Relaxed surfaces of ZnTeCdSb2Sn (P3m1)

Miller indices refer to the conventional cell with roughly a = 4.5 Å, c = 11.1 Å. A slab's termination, or an adsorbate's site, needn't be the most stable one. Unless it was free, the lattice is the bulk crystal's, which may come from another functional.

A (0001) slab (1 Cd, 2 Sb, 1 Sn, 1 Te and 1 Zn atoms), relaxed in r2SCAN+rVV10 with the first 2 atoms held:
6
Lattice="4.4905 0 0 -2.2452 3.8889 0 0 0 22.7092" pbc="T T F"
Sb 0 2.593 11.057
Sn 2.245 1.296 12.298
Te 0 0 7.241
Cd 0 2.593 8.097
Sb 2.245 1.296 15.136
Zn 0 0 15.166

A (0001) slab (1 Cd, 2 Sb, 1 Sn, 1 Te and 1 Zn atoms), relaxed in r2SCAN+rVV10 with the first 2 atoms held:
6
Lattice="4.4905 0 0 -2.2452 3.8889 0 0 0 22.6066" pbc="T T F"
Sb 2.245 1.296 11.197
Zn 0 0 11.652
Sb 0 2.593 7.132
Sn 2.245 1.296 8.392
Te 0 0 14.577
Cd 0 2.593 15.283

A (10-10) slab (8 Cd, 16 Sb, 8 Sn, 8 Te and 8 Zn atoms), relaxed in r2SCAN+rVV10 with the first 16 atoms held:
48
Lattice="8.9809 0 0 0 11.0798 0 0 0 28.6391" pbc="T T F"
Cd 0 3.829 12.375
Cd 4.49 3.829 12.375
Sb 0 6.683 12.375
Sb 4.49 6.683 12.375
Sn 2.245 7.923 13.671
Sn 6.736 7.923 13.671
Sb 2.245 10.69 13.671
Sb 6.736 10.69 13.671
Zn 0 0.065 14.968
Zn 4.49 0.065 14.968
Te 0 2.815 14.968
Te 4.49 2.815 14.968
Cd 2.245 3.829 16.264
Cd 6.736 3.829 16.264
Sb 2.245 6.683 16.264
Sb 6.736 6.683 16.264
Te 4.476 3.089 6.813
Te 8.968 3.06 6.828
Zn 4.468 0.994 8.093
Sb 2.23 6.899 8.138
Sb 6.729 6.896 8.136
Zn 8.945 0.992 8.154
Cd 2.229 4.085 8.32
Cd 6.723 4.083 8.318
Sn 4.481 7.685 9.643
Sn 8.968 7.696 9.653
Sb 4.449 10.482 10.029
Sb 8.943 10.484 10.097
Te 2.244 2.902 10.968
Te 6.731 2.902 10.969
Zn 2.225 0.216 11.123
Zn 6.67 0.219 11.107
Sn 4.502 7.819 17.605
Sn 0.021 7.881 17.571
Sb 4.575 10.602 17.649
Sb 8.888 10.646 17.554
Zn 2.154 0.302 18.512
Te 6.904 2.731 18.919
Te 2.203 2.919 18.954
Zn 6.802 10.968 19.121
Cd 4.621 4.064 19.569
Cd 8.937 4.457 19.66
Sb 4.693 6.716 20.19
Sb 0.111 7.116 20.277
Sb 3.457 10.441 20.649
Sb 6.131 10.56 21.603
Sn 2.567 7.912 21.676
Sn 6.751 7.723 21.953

A (01-13) slab (5 Cd, 10 Sb, 5 Sn, 5 Te and 5 Zn atoms), relaxed in r2SCAN+rVV10 with the first 11 atoms held:
30
Lattice="4.4905 0 0 -2.2452 16.0895 0 0 0 27.1051" pbc="T T F"
Cd 2.245 3.577 11.272
Sb 0 8.362 11.881
Sn 2.245 10.156 11.874
Sb 0 14.881 12.546
Zn 0 0.045 13.109
Te 2.245 4.759 13.793
Cd 0 6.397 13.95
Sb 2.245 11.182 14.559
Sn 0 12.976 14.552
Sb 0 1.611 15.224
Zn 2.245 2.864 15.787
Sb 0 9.113 7.387
Te 0 14.988 8.043
Zn 2.245 10.093 8.216
Cd 0 0.141 9.025
Sb 2.245 5.342 9.028
Sn 0 7.062 9.304
Sb 2.245 12.114 9.91
Zn 0 13.489 10.256
Te 0 1.889 11.146
Te 0 7.62 16.517
Cd 2.245 9.307 16.803
Sb 0 14.123 17.152
Sn 2.245 15.909 17.329
Zn 0 5.364 17.854
Sb 2.245 4.132 18.087
Cd 0 11.845 18.734
Te 2.245 10.403 19.395
Sb 0 0.412 20.082
Sn 2.245 2.232 20.172

A (01-12) slab (5 Cd, 10 Sb, 5 Sn, 5 Te and 5 Zn atoms), relaxed in r2SCAN+rVV10 with the first 14 atoms held:
30
Lattice="4.4905 0 0 0 13.5372 0 0 0 29.9924" pbc="T T F"
Sb 0 8.449 11.614
Sn 2.245 10.209 11.963
Te 2.245 4.539 12.775
Cd 0 6.113 13.254
Sb 0 1.17 13.556
Zn 2.245 2.287 14.356
Sb 2.245 10.683 14.797
Sn 0 12.443 15.146
Te 0 6.773 15.958
Cd 2.245 8.348 16.437
Sb 2.245 3.405 16.739
Zn 0 4.522 17.539
Sb 0 12.917 17.98
Sn 2.245 1.14 18.328
Sb 0 10.249 7.406
Sb 2.245 6.214 8.15
Zn 2.245 11.022 8.389
Sn 0 7.812 8.813
Te 0 2.377 9.334
Cd 2.245 4.006 9.959
Sb 2.245 12.597 10.481
Zn 0 0.417 11.008
Te 2.245 9.114 19.144
Cd 0 10.668 19.843
Sb 0 5.367 20.01
Zn 2.245 6.639 20.007
Sb 2.245 1.747 21.081
Sn 0 3.326 22.027
Cd 2.245 12.726 22.122
Te 0 11.172 22.581
